Relaxed structures from a DFT study of cyclo[C(C(C)(CH2))CH(O)CC(C)CHCH] adsorbed on Ru(0001)

They can include metastable forms and reference structures, such as a clean host or a free molecule. Learned potentials proposed many of the starting structures, and made any amorphous part.

A slab (C10H5ORu100), relaxed in rev-vdW-DF2 with the first 50 atoms held:
116
Lattice="13.5531 0 0 -6.7765 11.7373 0 0 0 25" pbc="T T F"
Ru 0 1.565 6
Ru 2.711 1.565 6
Ru 5.421 1.565 6
Ru 8.132 1.565 6
Ru 10.842 1.565 6
Ru -1.355 3.912 6
Ru 1.355 3.912 6
Ru 4.066 3.912 6
Ru 6.777 3.912 6
Ru 9.487 3.912 6
Ru -2.711 6.26 6
Ru 0 6.26 6
Ru 2.711 6.26 6
Ru 5.421 6.26 6
Ru 8.132 6.26 6
Ru -4.066 8.607 6
Ru -1.355 8.607 6
Ru 1.355 8.607 6
Ru 4.066 8.607 6
Ru 6.776 8.607 6
Ru -5.421 10.955 6
Ru -2.711 10.955 6
Ru 0 10.955 6
Ru 2.711 10.955 6
Ru 5.421 10.955 6
Ru 1.355 0.782 8.138
Ru 4.066 0.782 8.138
Ru 6.777 0.782 8.138
Ru 9.487 0.782 8.138
Ru 12.198 0.782 8.138
Ru 0 3.13 8.138
Ru 2.711 3.13 8.138
Ru 5.421 3.13 8.138
Ru 8.132 3.13 8.138
Ru 10.843 3.13 8.138
Ru -1.355 5.477 8.138
Ru 1.355 5.477 8.138
Ru 4.066 5.477 8.138
Ru 6.777 5.477 8.138
Ru 9.487 5.477 8.138
Ru -2.711 7.825 8.138
Ru 0 7.825 8.138
Ru 2.711 7.825 8.138
Ru 5.421 7.825 8.138
Ru 8.132 7.825 8.138
Ru -4.066 10.172 8.138
Ru -1.355 10.172 8.138
Ru 1.355 10.172 8.138
Ru 4.066 10.172 8.138
Ru 6.777 10.172 8.138
Ru -0.004 6.242 10.233
Ru -2.745 10.976 10.211
Ru -0.019 1.559 10.279
Ru 2.701 1.564 10.262
Ru 5.449 1.561 10.292
Ru 8.118 1.567 10.275
Ru 10.84 1.573 10.284
Ru -1.357 3.93 10.294
Ru 1.335 3.906 10.259
Ru 4.07 3.905 10.271
Ru 6.781 3.909 10.279
Ru 9.486 3.912 10.29
Ru -2.698 6.265 10.331
Ru 2.718 6.265 10.276
Ru 5.431 6.26 10.27
Ru 8.138 6.257 10.279
Ru -4.064 8.6 10.286
Ru -1.379 8.583 10.274
Ru 1.367 8.605 10.279
Ru 4.075 8.6 10.255
Ru 6.779 8.603 10.282
Ru -5.426 10.961 10.273
Ru 0.015 10.975 10.277
Ru 2.72 10.971 10.261
Ru 5.413 10.953 10.275
Ru 1.312 0.808 12.333
Ru 9.495 0.812 12.343
Ru 12.176 0.771 12.341
Ru -0.006 3.084 12.34
Ru 2.686 3.134 12.333
Ru 4.093 5.44 12.331
Ru 5.439 7.806 12.335
Ru 8.116 7.819 12.35
Ru -1.396 10.179 12.273
Ru 1.452 10.177 12.332
Ru 4.087 10.167 12.323
Ru 6.759 10.174 12.339
Ru 4.039 0.95 12.365
Ru 5.434 3.123 12.355
Ru 8.12 3.123 12.351
Ru 10.855 3.147 12.351
Ru 1.463 5.385 12.356
Ru 6.791 5.477 12.351
Ru 9.483 5.452 12.36
Ru 2.739 7.778 12.399
Ru 0.005 7.911 12.379
Ru -4.22 10.139 12.376
Ru 6.752 0.676 12.545
Ru -1.368 5.463 12.47
Ru -2.721 7.85 12.481
C -2.97 11.15 13.52
C 0.153 6.197 13.606
C -0.637 10.856 14.152
O 1.635 10.121 14.306
C -2.016 10.479 14.343
C 0.768 7.295 14.365
C 2.231 7.33 14.505
C -0.122 8.424 14.536
H 2.655 6.37 14.825
C -1.528 8.115 14.807
C -2.449 9.145 14.81
C 0.357 9.889 14.819
H 2.627 8.182 15.069
H -1.79 7.123 15.179
H -3.461 9.021 15.201
H 0.375 10.053 15.921

A slab (C10H5ORu100), relaxed in rev-vdW-DF2 with the first 50 atoms held:
116
Lattice="13.5531 0 0 -6.7765 11.7373 0 0 0 25" pbc="T T F"
Ru 0 1.565 6
Ru 2.711 1.565 6
Ru 5.421 1.565 6
Ru 8.132 1.565 6
Ru 10.842 1.565 6
Ru -1.355 3.912 6
Ru 1.355 3.912 6
Ru 4.066 3.912 6
Ru 6.777 3.912 6
Ru 9.487 3.912 6
Ru -2.711 6.26 6
Ru 0 6.26 6
Ru 2.711 6.26 6
Ru 5.421 6.26 6
Ru 8.132 6.26 6
Ru -4.066 8.607 6
Ru -1.355 8.607 6
Ru 1.355 8.607 6
Ru 4.066 8.607 6
Ru 6.776 8.607 6
Ru -5.421 10.955 6
Ru -2.711 10.955 6
Ru 0 10.955 6
Ru 2.711 10.955 6
Ru 5.421 10.955 6
Ru 1.355 0.782 8.138
Ru 4.066 0.782 8.138
Ru 6.777 0.782 8.138
Ru 9.487 0.782 8.138
Ru 12.198 0.782 8.138
Ru 0 3.13 8.138
Ru 2.711 3.13 8.138
Ru 5.421 3.13 8.138
Ru 8.132 3.13 8.138
Ru 10.843 3.13 8.138
Ru -1.355 5.477 8.138
Ru 1.355 5.477 8.138
Ru 4.066 5.477 8.138
Ru 6.777 5.477 8.138
Ru 9.487 5.477 8.138
Ru -2.711 7.825 8.138
Ru 0 7.825 8.138
Ru 2.711 7.825 8.138
Ru 5.421 7.825 8.138
Ru 8.132 7.825 8.138
Ru -4.066 10.172 8.138
Ru -1.355 10.172 8.138
Ru 1.355 10.172 8.138
Ru 4.066 10.172 8.138
Ru 6.777 10.172 8.138
Ru -0.035 1.586 10.211
Ru -4.07 8.589 10.233
Ru 2.726 1.585 10.277
Ru 5.43 1.581 10.261
Ru 8.123 1.563 10.275
Ru 10.837 1.572 10.273
Ru -1.365 3.912 10.261
Ru 1.383 3.908 10.291
Ru 4.051 3.914 10.275
Ru 6.774 3.921 10.285
Ru 9.469 3.906 10.278
Ru -2.731 6.254 10.259
Ru 0.004 6.252 10.27
Ru 2.715 6.256 10.279
Ru 5.42 6.259 10.29
Ru 8.13 6.277 10.294
Ru -1.348 8.613 10.276
Ru 1.365 8.607 10.27
Ru 4.072 8.604 10.279
Ru 6.789 8.612 10.332
Ru -5.445 10.93 10.274
Ru 0.009 10.948 10.255
Ru 5.424 10.947 10.286
Ru -2.698 10.952 10.279
Ru 2.713 10.95 10.282
Ru 1.315 0.789 12.273
Ru 4.162 0.786 12.332
Ru 6.798 0.777 12.323
Ru 9.47 0.784 12.339
Ru 8.11 3.118 12.341
Ru 5.429 3.159 12.343
Ru 10.8 3.155 12.334
Ru 9.482 5.431 12.34
Ru -1.38 5.481 12.333
Ru 0.028 7.787 12.331
Ru 1.373 10.153 12.335
Ru 4.05 10.166 12.35
Ru 12.043 0.749 12.375
Ru -0.026 3.297 12.365
Ru 1.368 5.47 12.355
Ru 4.054 5.47 12.351
Ru 6.789 5.494 12.351
Ru -2.602 7.731 12.355
Ru 2.726 7.824 12.351
Ru 5.417 7.799 12.36
Ru -1.327 10.125 12.399
Ru -4.06 10.257 12.379
Ru 2.686 3.022 12.545
Ru 8.119 7.81 12.47
Ru 6.767 10.197 12.483
C -0.26 1.758 13.518
C -3.912 8.54 13.605
C 2.071 1.461 14.154
O 4.343 0.728 14.306
C 0.691 1.083 14.341
C -3.298 9.638 14.364
C -1.836 9.673 14.506
C -4.189 10.767 14.535
C 3.065 0.494 14.82
H -1.412 8.713 14.826
C -5.596 10.455 14.8
C -6.52 11.483 14.799
H -1.44 10.524 15.071
H 7.697 9.463 15.173
H 6.022 11.358 15.19
H 3.084 0.657 15.922

A slab (C10H5ORu100), relaxed in rev-vdW-DF2 with the first 50 atoms held:
116
Lattice="13.5531 0 0 -6.7765 11.7373 0 0 0 25" pbc="T T F"
Ru 0 1.565 6
Ru 2.711 1.565 6
Ru 5.421 1.565 6
Ru 8.132 1.565 6
Ru 10.842 1.565 6
Ru -1.355 3.912 6
Ru 1.355 3.912 6
Ru 4.066 3.912 6
Ru 6.777 3.912 6
Ru 9.487 3.912 6
Ru -2.711 6.26 6
Ru 0 6.26 6
Ru 2.711 6.26 6
Ru 5.421 6.26 6
Ru 8.132 6.26 6
Ru -4.066 8.607 6
Ru -1.355 8.607 6
Ru 1.355 8.607 6
Ru 4.066 8.607 6
Ru 6.776 8.607 6
Ru -5.421 10.955 6
Ru -2.711 10.955 6
Ru 0 10.955 6
Ru 2.711 10.955 6
Ru 5.421 10.955 6
Ru 1.355 0.782 8.138
Ru 4.066 0.782 8.138
Ru 6.777 0.782 8.138
Ru 9.487 0.782 8.138
Ru 12.198 0.782 8.138
Ru 0 3.13 8.138
Ru 2.711 3.13 8.138
Ru 5.421 3.13 8.138
Ru 8.132 3.13 8.138
Ru 10.843 3.13 8.138
Ru -1.355 5.477 8.138
Ru 1.355 5.477 8.138
Ru 4.066 5.477 8.138
Ru 6.777 5.477 8.138
Ru 9.487 5.477 8.138
Ru -2.711 7.825 8.138
Ru 0 7.825 8.138
Ru 2.711 7.825 8.138
Ru 5.421 7.825 8.138
Ru 8.132 7.825 8.138
Ru -4.066 10.172 8.138
Ru -1.355 10.172 8.138
Ru 1.355 10.172 8.138
Ru 4.066 10.172 8.138
Ru 6.777 10.172 8.138
Ru 4.056 8.614 10.243
Ru -5.415 10.961 10.248
Ru 0.003 1.562 10.283
Ru 2.708 1.56 10.282
Ru 5.433 1.576 10.276
Ru 8.135 1.575 10.284
Ru 10.845 1.569 10.271
Ru -1.352 3.916 10.275
Ru 1.351 3.901 10.266
Ru 4.07 3.906 10.272
Ru 6.784 3.919 10.296
Ru 9.487 3.919 10.281
Ru -2.713 6.258 10.274
Ru -0.002 6.258 10.269
Ru 2.71 6.253 10.268
Ru 5.425 6.252 10.269
Ru 8.138 6.254 10.254
Ru -4.064 8.602 10.277
Ru -1.357 8.607 10.264
Ru 1.351 8.616 10.267
Ru 6.771 8.618 10.293
Ru 2.734 10.942 10.309
Ru -2.7 10.973 10.27
Ru 0.007 10.955 10.27
Ru 5.419 10.951 10.298
Ru 4.122 0.818 12.337
Ru 6.782 0.777 12.336
Ru 9.48 0.821 12.344
Ru 12.168 0.83 12.34
Ru 2.704 3.121 12.341
Ru 5.422 3.135 12.344
Ru 8.146 3.132 12.348
Ru 10.849 3.141 12.345
Ru 4.043 5.406 12.323
Ru -1.36 5.477 12.34
Ru 1.347 5.463 12.338
Ru 9.502 5.493 12.342
Ru -2.694 7.822 12.343
Ru -0.002 7.824 12.339
Ru -1.337 10.169 12.337
Ru 1.318 10.205 12.339
Ru 1.37 0.875 12.427
Ru 0.005 3.113 12.351
Ru 6.77 5.511 12.399
Ru 2.572 7.741 12.371
Ru 5.446 7.72 12.376
Ru 8.17 7.856 12.395
Ru -3.907 10.126 12.363
Ru 6.773 10.168 12.419
Ru 4.026 10.253 12.502
C 3.959 8.457 13.515
C -5.221 10.995 13.56
C 7.453 8.824 14.088
O 5.96 6.904 14.204
C -5.834 10.157 14.555
C 4.252 9.182 14.723
C 3.439 10.408 14.672
H 2.356 10.253 14.773
C 6.486 7.994 14.951
H 3.796 11.29 15.214
C 5.437 8.987 15.423
H 7.038 7.591 15.824
C 7.123 10.657 15.786
C 5.962 10.088 16.205
H -6.016 11.556 16.245
H 5.357 10.554 16.987

A slab (C10H5ORu100), relaxed in rev-vdW-DF2 with the first 50 atoms held:
116
Lattice="13.5531 0 0 -6.7765 11.7373 0 0 0 25" pbc="T T F"
Ru 0 1.565 6
Ru 2.711 1.565 6
Ru 5.421 1.565 6
Ru 8.132 1.565 6
Ru 10.842 1.565 6
Ru -1.355 3.912 6
Ru 1.355 3.912 6
Ru 4.066 3.912 6
Ru 6.777 3.912 6
Ru 9.487 3.912 6
Ru -2.711 6.26 6
Ru 0 6.26 6
Ru 2.711 6.26 6
Ru 5.421 6.26 6
Ru 8.132 6.26 6
Ru -4.066 8.607 6
Ru -1.355 8.607 6
Ru 1.355 8.607 6
Ru 4.066 8.607 6
Ru 6.776 8.607 6
Ru -5.421 10.955 6
Ru -2.711 10.955 6
Ru 0 10.955 6
Ru 2.711 10.955 6
Ru 5.421 10.955 6
Ru 1.355 0.782 8.138
Ru 4.066 0.782 8.138
Ru 6.777 0.782 8.138
Ru 9.487 0.782 8.138
Ru 12.198 0.782 8.138
Ru 0 3.13 8.138
Ru 2.711 3.13 8.138
Ru 5.421 3.13 8.138
Ru 8.132 3.13 8.138
Ru 10.843 3.13 8.138
Ru -1.355 5.477 8.138
Ru 1.355 5.477 8.138
Ru 4.066 5.477 8.138
Ru 6.777 5.477 8.138
Ru 9.487 5.477 8.138
Ru -2.711 7.825 8.138
Ru 0 7.825 8.138
Ru 2.711 7.825 8.138
Ru 5.421 7.825 8.138
Ru 8.132 7.825 8.138
Ru -4.066 10.172 8.138
Ru -1.355 10.172 8.138
Ru 1.355 10.172 8.138
Ru 4.066 10.172 8.138
Ru 6.777 10.172 8.138
Ru 8.091 1.571 10.21
Ru 10.895 1.585 10.241
Ru 9.509 3.914 10.241
Ru 0.012 1.566 10.277
Ru 2.71 1.56 10.279
Ru 5.391 1.575 10.265
Ru -1.357 3.908 10.284
Ru 1.356 3.909 10.286
Ru 4.057 3.917 10.266
Ru 6.745 3.923 10.285
Ru -2.693 6.274 10.251
Ru 0.013 6.257 10.272
Ru 2.715 6.255 10.285
Ru 5.416 6.272 10.282
Ru 8.141 6.266 10.258
Ru -4.078 8.6 10.293
Ru -1.345 8.611 10.272
Ru 1.369 8.609 10.274
Ru 4.069 8.629 10.289
Ru 6.788 8.593 10.296
Ru -5.422 10.946 10.278
Ru 0.011 10.928 10.277
Ru 2.708 10.925 10.251
Ru 5.408 10.942 10.302
Ru -2.714 10.953 10.28
Ru 9.479 0.873 12.213
Ru 4.057 0.746 12.34
Ru 1.349 0.77 12.345
Ru 12.269 0.784 12.338
Ru 0.02 3.123 12.348
Ru 2.693 3.118 12.337
Ru 8.133 3.179 12.29
Ru 9.655 5.431 12.335
Ru -1.324 5.495 12.339
Ru 1.368 5.486 12.344
Ru 4.04 5.489 12.342
Ru -2.655 7.848 12.337
Ru 0.012 7.826 12.343
Ru 2.722 7.785 12.346
Ru -4.078 10.152 12.348
Ru -1.346 10.15 12.342
Ru 6.708 0.724 12.357
Ru 5.425 3.078 12.427
Ru 5.361 7.883 12.355
Ru 6.783 10.148 12.361
Ru 10.827 3.113 12.454
Ru 6.684 5.465 12.451
Ru 8.149 7.82 12.47
Ru 1.327 10.17 12.453
Ru 4.067 10.223 12.501
C 8.342 6.108 13.607
C 2.621 11.208 13.661
C 7.693 1.298 13.985
C 9.047 0.81 14.271
O 5.802 2.784 14.367
C 8.117 3.641 14.406
C 7.642 5.08 14.392
C 9.982 1.899 14.618
C 9.534 3.263 14.603
C 6.312 5.499 14.708
C 7.12 2.508 14.761
H 10.963 1.672 15.043
H 10.213 4.016 15.013
H 6.178 6.552 14.958
H 5.59 4.791 15.113
H 7.106 2.295 15.854
